Relaxed crystal structures

RbHCl2 (I4/mcm), relaxed in r2SCAN:
{"group": "I4/mcm", "cell": {"a": 7.104, "c": 8.335}, "sites": [["Rb", "4a", 0, 0, 0.25], ["H", "4d", 0, 0.5, 0], ["Cl", "8h", 0.1549, 0.6549, 0]]}

Sr2SeCl2 (P-3m1), relaxed in r2SCAN:
{"group": "P-3m1", "cell": {"a": 4.623, "c": 8.003}, "sites": [["Sr", "2d", "1/3", "2/3", 0.2206], ["Se", "1a", 0, 0, 0], ["Cl", "2d", "1/3", "2/3", 0.6324]]}
